Relaxed surfaces of CuInHfS4 (P4122)

Miller indices refer to the conventional cell with roughly a = 7.4 Å, c = 10.4 Å. A slab's termination, or an adsorbate's site, needn't be the most stable one. Unless it was free, the lattice is the bulk crystal's, which may come from another functional.

A (110) slab (8 Cu, 8 Hf, 8 In and 32 S atoms), relaxed in r2SCAN+rVV10:
56
Lattice="10.3659 0 0 0 10.4765 0 0 0 25.3664" pbc="T T F"
S 2.596 1.302 8.437
S 5.179 9.174 8.437
Cu 9.07 0 8.451
S 7.639 1.555 8.598
S 0.135 8.921 8.598
S 10.256 3.947 8.72
S 7.884 6.529 8.72
S 5.339 3.918 8.821
S 2.435 6.559 8.821
In 5.046 1.176 8.896
In 2.728 9.3 8.896
Hf 7.811 4.114 9.078
Hf 10.329 6.363 9.078
Cu 1.354 2.466 9.956
Cu 6.42 8.011 9.956
In 7.792 1.284 11.299
S 2.614 3.958 11.325
Hf 5.097 3.965 11.289
Hf 2.678 6.511 11.289
S 5.161 6.519 11.325
In 10.348 9.192 11.299
S 0.011 1.301 11.441
S 5.209 1.418 11.433
S 2.565 9.058 11.433
S 7.764 9.175 11.441
S 7.697 3.974 11.475
S 0.077 6.503 11.475
Cu 3.887 0 12.574
Cu 9.07 5.238 12.792
S 2.514 1.265 13.891
S 0.026 3.82 13.933
S 5.194 3.937 13.925
S 2.581 6.539 13.925
S 7.748 6.657 13.933
S 5.26 9.212 13.891
S 7.796 1.28 14.041
S 10.344 9.196 14.041
Hf 10.28 1.273 14.077
In 2.609 3.954 14.067
In 5.165 6.522 14.067
Hf 7.861 9.204 14.077
Cu 6.537 2.773 15.411
Cu 1.237 7.704 15.411
Hf 2.628 1.124 16.289
Hf 5.146 9.352 16.289
S 0.156 1.321 16.545
In 10.229 4.062 16.47
In 7.911 6.414 16.47
S 7.618 9.156 16.545
S 5.074 1.291 16.646
S 2.701 9.185 16.646
S 2.457 3.683 16.769
S 5.318 6.793 16.769
S 7.778 3.936 16.929
Cu 3.887 5.238 16.915
S 10.362 6.541 16.929

A (110) slab (8 Cu, 8 Hf, 8 In and 32 S atoms), relaxed in r2SCAN+rVV10:
56
Lattice="10.3659 0 0 0 10.4765 0 0 0 25.4765" pbc="T T F"
S 0.132 1.188 8.615
S 2.561 3.842 8.639
S 5.065 6.702 8.646
S 7.725 9.13 8.626
S 2.774 9.361 8.596
S 5.069 1.18 8.71
S 10.189 6.34 8.84
Cu 1.264 7.882 8.805
S 7.824 4.013 8.861
In 0.044 3.659 9.035
In 7.543 6.618 9.038
Hf 5.323 9.136 9.047
Hf 2.559 1.436 9.052
Cu 3.835 5.246 9.99
Cu 9.106 10.412 10.013
In 5.262 1.403 11.32
Hf 7.741 3.938 11.35
S 7.842 1.393 11.384
Hf 0.042 6.536 11.371
S 0.015 9.081 11.445
S 2.624 1.297 11.465
S 5.222 4.019 11.473
S 2.562 6.515 11.478
In 2.595 9.149 11.461
S 5.198 9.216 11.46
S 10.296 3.988 11.571
S 7.861 6.493 11.578
Cu 1.295 2.613 12.739
Cu 6.478 7.864 12.737
S 2.678 3.984 13.899
S 5.114 6.488 13.906
S 0.015 1.261 14.016
In 7.778 1.328 14.016
S 5.198 1.396 14.031
S 7.745 3.961 13.998
S 0.039 6.458 14.003
S 7.807 9.179 14.011
Hf 5.225 3.941 14.105
Hf 2.558 6.538 14.127
S 2.659 9.084 14.093
In 0.079 9.073 14.156
Cu 3.923 0.065 15.463
Cu 9.018 5.23 15.487
Hf 0.14 1.341 16.43
In 2.36 3.858 16.438
In 5.227 6.818 16.442
Hf 7.742 9.041 16.425
S 5.006 4.137 16.636
S 2.641 6.463 16.615
Cu 6.447 2.594 16.671
S 10.248 3.775 16.83
S 7.744 6.634 16.837
S 10.252 9.296 16.767
S 7.957 1.116 16.88
S 2.542 1.346 16.851
S 5.315 9.288 16.861

A (001) slab (8 Cu, 8 Hf, 8 In and 32 S atoms), relaxed in r2SCAN+rVV10 with the first 26 atoms held:
56
Lattice="7.408 0 0 0 14.816 0 0 0 25.3659" pbc="T T F"
S 3.71 5.496 11.335
S 3.71 12.904 11.335
In 1.843 0 11.387
S 0.073 1.916 11.382
S 3.71 1.912 11.44
Hf 1.897 3.704 11.387
S 0.073 5.492 11.392
In 1.843 7.408 11.387
S 0.073 9.324 11.382
S 3.71 9.32 11.44
Hf 1.897 11.112 11.387
S 0.073 12.9 11.392
Cu 5.595 5.595 12.683
Cu 5.595 13.003 12.683
S 1.912 3.71 13.926
S 1.912 11.118 13.926
S 1.916 0.073 13.984
S 5.492 0.073 13.974
In 0 1.843 13.979
Hf 3.704 1.897 13.979
S 5.496 3.71 14.031
S 1.916 7.481 13.984
S 5.492 7.481 13.974
In 0 9.251 13.979
Hf 3.704 9.305 13.979
S 5.496 11.118 14.031
S 5.55 3.738 8.461
S 5.496 11.239 8.504
S 5.377 0.077 8.639
S 1.834 7.086 8.563
S 5.35 7.391 8.671
Cu 1.891 9.197 8.706
S 1.812 14.592 8.715
S 1.908 11.307 8.79
S 1.933 3.836 8.883
Hf 3.864 5.446 8.936
In 7.181 5.591 8.906
Hf 3.85 13.043 8.936
In 7.176 13.094 8.904
Cu 5.584 9.343 9.938
Cu 5.602 1.954 9.994
Cu 1.946 5.61 15.389
Cu 1.96 12.983 15.418
Hf 5.546 3.953 16.43
Hf 5.529 11.15 16.43
In 5.68 14.479 16.449
In 5.62 7.296 16.468
S 3.768 9.354 16.472
Cu 1.818 1.882 16.641
S 3.938 1.915 16.58
S 7.101 1.832 16.744
S 0.037 5.388 16.699
S 7.223 9.218 16.684
S 0.036 12.721 16.717
S 3.789 5.58 16.88
S 3.805 12.9 16.897

A (100) slab (16 Cu, 16 Hf, 16 In and 64 S atoms), relaxed in r2SCAN+rVV10 with the first 44 atoms held:
112
Lattice="10.3659 0 0 0 14.816 0 0 0 29.816" pbc="T T F"
In 2.591 0 13.138
S 5.188 0.073 13.065
S 0.053 3.698 13.069
Hf 2.591 3.704 13.084
S 5.13 3.71 13.069
S 10.361 7.335 13.065
In 2.591 7.408 13.138
S 5.188 7.481 13.065
S 0.053 11.106 13.069
Hf 2.591 11.112 13.084
S 5.13 11.118 13.069
S 10.361 14.743 13.065
Cu 9.07 1.813 13.168
Cu 6.479 5.595 13.168
Cu 9.07 9.221 13.168
Cu 6.479 13.003 13.168
S 2.586 1.916 14.908
S 2.597 5.492 14.908
S 2.586 9.324 14.908
S 2.597 12.9 14.908
In 5.183 1.843 14.981
In 0 5.565 14.981
In 5.183 9.251 14.981
In 0 12.973 14.981
S 7.779 1.916 15.054
S 7.769 5.492 15.054
S 7.779 9.324 15.054
S 7.769 12.9 15.054
In 7.774 0 16.824
Cu 1.296 1.813 16.794
Cu 3.887 5.595 16.794
In 7.774 7.408 16.824
Cu 1.296 9.221 16.794
Cu 3.887 13.003 16.794
S 5.178 0.073 16.897
S 5.236 3.71 16.893
Hf 7.774 3.704 16.878
S 10.313 3.698 16.893
S 0.005 7.335 16.897
S 5.178 7.481 16.897
S 5.236 11.118 16.893
Hf 7.774 11.112 16.878
S 10.313 11.106 16.893
S 0.005 14.743 16.897
In 4.99 1.961 7.241
In 0.193 12.855 7.241
S 2.655 6.328 7.442
S 2.528 8.488 7.442
S 7.765 1.956 7.524
S 8.134 5.562 7.535
S 7.414 9.254 7.535
S 7.784 12.86 7.524
In 0.236 5.735 7.965
In 4.947 9.081 7.965
In 7.774 0 9.19
Hf 7.73 3.648 9.259
Hf 7.819 11.168 9.259
S 5.195 0.133 9.418
S 5.225 3.77 9.404
Cu 3.756 5.623 9.353
In 7.774 7.408 9.377
Cu 1.427 9.193 9.353
S 10.324 11.046 9.404
S 10.354 14.683 9.418
S 0.02 3.721 9.467
S 5.163 11.095 9.467
S 5.211 7.332 9.689
S 10.338 7.485 9.689
Cu 0.933 1.753 9.974
Cu 4.25 13.063 9.974
Hf 5.257 1.91 11.205
S 7.769 1.961 11.182
S 7.799 5.477 11.222
S 7.75 9.339 11.222
S 7.779 12.855 11.182
Hf 10.292 12.906 11.205
S 2.703 1.908 11.275
S 2.483 5.495 11.274
S 2.7 9.321 11.274
S 2.48 12.908 11.275
Hf 10.274 5.5 11.356
Hf 5.275 9.316 11.356
S 2.657 1.725 18.611
S 2.488 5.343 18.607
S 2.695 9.473 18.607
S 2.526 13.091 18.611
S 7.731 1.919 18.702
S 7.81 5.53 18.692
S 7.739 9.286 18.692
S 7.818 12.897 18.702
Hf 10.358 5.52 18.833
Hf 5.191 9.296 18.833
Hf 5.19 1.827 18.854
Hf 10.359 12.989 18.854
Cu 5.854 5.631 19.774
Cu 9.694 9.185 19.774
Cu 9.637 1.796 19.902
Cu 5.912 13.02 19.902
In 2.591 7.408 20.006
Hf 2.434 3.317 20.354
S 4.898 3.739 20.449
S 0.285 11.077 20.449
Hf 2.749 11.499 20.354
S 5.133 0.121 20.604
S 10.34 3.801 20.566
S 0.212 7.33 20.627
S 4.971 7.486 20.627
S 5.209 11.015 20.566
S 0.05 14.695 20.604
In 2.591 0 21.269
S 2.479 2.151 22.431
S 2.704 12.665 22.431

A (211) slab (16 Cu, 16 Hf, 16 In and 64 S atoms), relaxed in r2SCAN+rVV10 with the first 54 atoms held:
112
Lattice="12.7409 0 0 -4.1263 14.1486 0 0 0 29.0803" pbc="T T F"
S 8.571 9.37 12.113
S 7.526 12.901 12.106
S 10.541 2.334 12.235
S 4.255 2.367 12.219
S 3.263 5.83 12.182
S 9.563 5.754 12.244
S 2.193 9.293 12.165
S 1.081 12.889 12.285
Cu 2.108 1.646 12.542
Cu 0 8.707 12.641
Hf 4.262 8.048 12.948
In 6.325 0.993 12.979
Hf -1.103 4.503 13.005
Hf 5.32 4.566 12.967
In -3.145 11.603 12.99
In 3.236 11.615 12.982
Cu 10.542 0.308 13.364
Cu 8.524 7.477 13.397
S 7.394 3.322 13.739
S 6.331 6.787 13.705
S 5.306 10.24 13.742
S 0.954 3.232 13.779
S -0.046 6.706 13.75
S -0.99 10.405 13.811
S -2.017 13.872 13.84
S 4.269 13.843 13.862
In 2.108 5.509 14.571
Hf 0.045 12.602 14.603
S 11.697 0.695 15.338
S 4.263 4.235 15.269
S 10.626 4.158 15.32
S 3.218 7.766 15.262
S 5.256 0.619 15.4
S 9.514 7.754 15.441
S 2.107 11.348 15.391
S 8.562 11.381 15.375
Cu 6.416 10.659 15.698
Cu 8.434 3.572 15.797
Hf -0.045 2.913 16.103
In -1.072 6.48 16.138
In 5.289 6.468 16.146
In -2.108 10.006 16.134
Hf -3.114 13.579 16.123
Hf 3.204 13.517 16.161
Cu 2.108 9.322 16.52
Cu 4.217 2.342 16.553
S 8.387 1.571 16.906
S 2.024 1.652 16.861
S 0.999 5.105 16.898
S 5.261 12.245 16.935
S -1.039 12.336 16.895
S 7.443 5.27 16.967
S -0.038 8.708 17.018
S 6.417 8.737 16.995
S -0.676 6.59 7.437
S -1.878 9.917 7.615
Hf -0.055 8.619 8.554
S 10.836 0.327 8.842
S 1.241 10.887 8.843
S 8.559 7.473 8.948
S 2.289 7.569 8.908
S 7.622 11.099 8.993
S 9.645 3.779 9.107
In 10.646 6.083 9.421
In 5.119 2.432 9.579
Hf 9.541 9.668 9.613
Hf 3.007 9.646 9.925
In 11.712 2.446 9.968
Hf 8.541 13.265 9.974
Cu 4.877 13.957 10.031
Cu 6.802 6.933 10.117
S 1.163 1.242 10.432
Cu 1.772 6.075 10.492
S 4.33 11.815 10.544
S -2.1 11.903 10.535
Cu 0.144 11.865 10.521
S 5.203 8.428 10.577
S 7.506 1.371 10.672
S -0.073 4.837 10.67
S 6.38 4.803 10.665
S -1.145 8.398 10.687
Hf 8.498 3.633 11.351
In 6.459 10.594 11.354
In 10.514 0.321 17.829
Hf 8.388 7.488 17.855
S 11.596 2.665 18.387
S 3.34 9.721 18.393
S 2.123 13.158 18.418
S 8.612 13.299 18.448
S 4.248 6.256 18.521
Cu 2.011 6.15 18.601
S 10.541 6.238 18.597
S 9.622 9.587 18.608
S 5.045 2.517 18.721
Cu 0.288 11.885 18.67
Cu 8.127 11.208 18.991
Cu 9.983 4.065 19.108
In 6.25 4.705 19.139
In 7.3 1.488 19.199
Hf -0.886 8.378 19.24
In 1.2 1.534 19.534
Hf 5.292 8.481 19.532
Hf 4.167 11.937 19.5
S 7.322 7.104 20.031
S 9.241 0.052 20.057
S 6.286 10.713 20.102
S 8.172 3.6 20.304
S 0.897 7.093 20.272
S -0.173 10.475 20.299
In 2.185 9.37 20.677
S 3.033 11.581 21.542
S 4.152 8.089 21.578

A (001) slab (8 Cu, 8 Hf, 8 In and 32 S atoms), relaxed in r2SCAN+rVV10:
56
Lattice="7.408 0 0 0 14.816 0 0 0 25.4712" pbc="T T F"
S 5.66 11.248 7.237
S 1.92 14.56 7.438
S 5.426 14.787 7.455
S 2.09 11.142 7.636
In 7.315 13.069 7.723
Hf 3.865 12.905 7.855
Cu 5.628 10.016 9.093
Cu 5.525 1.314 9.219
S 3.559 5.556 9.916
S 0.097 1.93 10.046
S 7.33 5.38 10.028
In 1.845 0.026 10.053
S 3.589 1.996 10.146
S 0.124 9.21 10.109
Hf 1.945 10.979 10.057
S 3.799 9.27 10.228
S 0.172 12.838 10.235
S 3.72 12.892 10.252
Hf 1.821 3.867 10.351
In 1.675 7.142 10.361
Cu 5.43 5.586 11.387
Cu 5.677 13 11.409
S 5.508 0.092 12.611
S 1.896 0.067 12.715
Hf 3.703 1.86 12.747
In 7.392 1.869 12.675
Hf 3.705 9.268 12.724
S 1.951 11.094 12.683
S 5.527 11.128 12.713
S 1.881 3.72 12.758
S 5.457 3.686 12.789
S 5.512 7.475 12.757
In 0.016 9.277 12.796
S 1.9 7.5 12.861
Cu 1.731 5.592 14.062
Cu 1.978 12.994 14.084
Hf 5.587 11.275 15.12
In 5.733 14.55 15.11
S 3.609 1.862 15.243
S 7.236 5.43 15.236
S 3.688 5.484 15.219
S 3.819 9.404 15.326
S 7.284 1.802 15.362
Hf 5.463 3.571 15.415
In 5.563 7.434 15.418
S 7.311 9.338 15.425
S 0.078 12.788 15.443
S 3.849 12.964 15.555
Cu 1.883 8.722 16.253
Cu 1.78 2.608 16.379
Hf 3.543 5.497 17.616
In 0.093 5.661 17.749
S 5.318 3.734 17.835
S 5.488 7.152 18.033
S 1.982 7.379 18.016
S 1.748 3.84 18.234
